Relaxed surfaces of TaMn3Pd12 (I4/mmm)

Miller indices refer to the conventional cell with roughly a = 5.5 Å, c = 15.8 Å. A slab's termination, or an adsorbate's site, needn't be the most stable one. Unless it was free, the lattice is the bulk crystal's, which may come from another functional.

A (001) slab (12 Mn, 48 Pd and 4 Ta atoms), relaxed in r2SCAN with the first 32 atoms held:
64
Lattice="7.9316 0 0 0 7.9194 0 0 0 28.2681" pbc="T T F"
Pd 1.973 0.001 11.235
Pd 5.959 0.001 11.235
Pd 0 1.964 11.234
Pd 3.966 1.992 11.233
Pd 1.993 3.961 11.235
Pd 5.939 3.961 11.235
Pd 3.966 5.924 11.234
Pd 0 5.952 11.233
Mn 1.983 1.979 13.168
Mn 5.949 1.979 13.168
Pd 0 3.958 13.167
Pd 3.966 3.958 13.168
Mn 1.983 5.939 13.168
Mn 5.949 5.939 13.168
Pd 0 7.917 13.168
Pd 3.966 7.917 13.167
Pd 1.993 0.001 15.1
Pd 5.939 0.001 15.1
Pd 0 1.992 15.102
Pd 3.966 1.964 15.101
Pd 1.973 3.961 15.1
Pd 5.959 3.961 15.1
Pd 0 5.924 15.101
Pd 3.966 5.952 15.102
Mn 0 0.004 16.993
Ta 3.966 0.001 16.993
Pd 1.985 1.982 16.993
Pd 5.947 1.982 16.993
Ta 0 3.96 16.993
Mn 3.966 3.963 16.993
Pd 1.981 5.941 16.993
Pd 5.95 5.941 16.993
Pd 1.961 0.002 7.482
Pd 5.971 0.002 7.482
Pd 0 1.962 7.481
Pd 3.966 2.001 7.486
Pd 2.005 3.961 7.482
Pd 5.926 3.961 7.482
Pd 3.966 5.921 7.481
Pd 0 5.96 7.486
Ta 0 0.003 9.245
Ta 3.966 3.963 9.245
Mn 3.966 0 9.321
Pd 1.981 1.981 9.34
Pd 5.951 1.981 9.34
Mn 0 3.96 9.321
Pd 1.985 5.941 9.34
Pd 5.947 5.941 9.34
Pd 1.986 0.002 18.89
Pd 5.945 0.002 18.89
Pd 0 1.984 18.888
Pd 3.966 1.974 18.893
Pd 1.979 3.962 18.89
Pd 5.952 3.962 18.89
Pd 0 5.934 18.893
Pd 3.966 5.943 18.888
Mn 1.983 1.98 20.734
Mn 5.948 1.98 20.734
Mn 1.982 5.939 20.734
Mn 5.949 5.939 20.734
Pd 0 0.003 20.848
Pd 0 3.952 20.82
Pd 3.966 3.962 20.848
Pd 3.966 7.911 20.82

A (103) slab (18 Mn, 72 Pd and 6 Ta atoms), relaxed in r2SCAN with the first 40 atoms held:
96
Lattice="11.2083 0 0 2.7891 11.3662 0 0 0 25.7359" pbc="T T F"
Pd 2.814 1.506 10.742
Mn 5.617 1.506 10.741
Pd 8.418 1.506 10.742
Mn 11.221 1.506 10.741
Pd 1.405 3.849 11.222
Pd 7.01 3.849 11.222
Pd 4.223 3.851 11.223
Pd 9.827 3.851 11.223
Pd 2.811 6.155 11.682
Ta 5.613 6.154 11.684
Pd 8.415 6.155 11.682
Ta 11.217 6.154 11.684
Pd 4.217 8.459 12.145
Pd 7.001 8.455 12.147
Pd 9.822 8.459 12.145
Pd 12.605 8.455 12.147
Pd 2.805 10.799 12.628
Mn 5.608 10.8 12.627
Pd 8.409 10.799 12.628
Mn 11.212 10.8 12.627
Pd 1.405 1.764 13.122
Pd 4.226 1.766 13.118
Pd 7.009 1.764 13.122
Pd 9.83 1.766 13.118
Mn 2.818 4.083 13.568
Pd 5.62 4.081 13.57
Mn 8.422 4.083 13.568
Pd 11.224 4.081 13.57
Pd 4.223 6.397 14.019
Pd 7.01 6.397 14.021
Pd 9.827 6.397 14.019
Pd 12.614 6.397 14.021
Mn 2.81 8.728 14.513
Pd 5.611 8.727 14.514
Mn 8.414 8.728 14.513
Pd 11.216 8.727 14.514
Pd 4.203 11.071 14.994
Pd 7.02 11.073 14.995
Pd 9.807 11.071 14.994
Pd 12.625 11.073 14.995
Pd 4.237 8.161 7.491
Pd 6.976 8.16 7.487
Pd 9.841 8.161 7.491
Pd 12.58 8.16 7.487
Pd 2.803 10.37 7.853
Pd 8.407 10.37 7.853
Ta 5.606 10.285 8.195
Ta 11.21 10.285 8.195
Pd 1.431 1.222 8.374
Pd 4.191 1.219 8.372
Pd 7.035 1.222 8.374
Pd 9.795 1.219 8.372
Mn 2.808 3.539 8.941
Pd 5.615 3.532 8.873
Mn 8.412 3.539 8.941
Pd 11.219 3.532 8.873
Pd 4.23 5.89 9.316
Pd 6.996 5.89 9.315
Pd 9.834 5.89 9.316
Pd 12.6 5.89 9.315
Mn 2.807 8.208 9.761
Pd 5.611 8.173 9.819
Mn 8.412 8.208 9.761
Pd 11.215 8.173 9.819
Pd 4.196 10.524 10.286
Pd 7.021 10.524 10.285
Pd 9.8 10.524 10.286
Pd 12.625 10.524 10.285
Pd 2.818 2.019 15.453
Ta 5.623 1.957 15.533
Pd 8.423 2.019 15.453
Ta 11.227 1.957 15.533
Pd 1.396 4.327 15.883
Pd 4.239 4.326 15.878
Pd 7.001 4.327 15.883
Pd 9.843 4.326 15.878
Mn 5.617 6.675 16.423
Mn 11.222 6.675 16.423
Pd 2.82 6.663 16.491
Pd 8.424 6.663 16.491
Pd 4.208 8.978 16.834
Pd 7.027 8.977 16.826
Pd 9.812 8.978 16.834
Pd 12.631 8.977 16.826
Pd 2.812 11.319 17.346
Mn 5.615 11.327 17.278
Pd 8.416 11.319 17.346
Mn 11.219 11.327 17.278
Pd 1.405 2.264 17.794
Pd 4.236 2.258 17.792
Pd 7.009 2.264 17.794
Pd 9.84 2.258 17.792
Mn 2.824 4.581 18.083
Mn 8.428 4.581 18.083
Pd 5.613 4.638 18.186
Pd 11.217 4.638 18.186
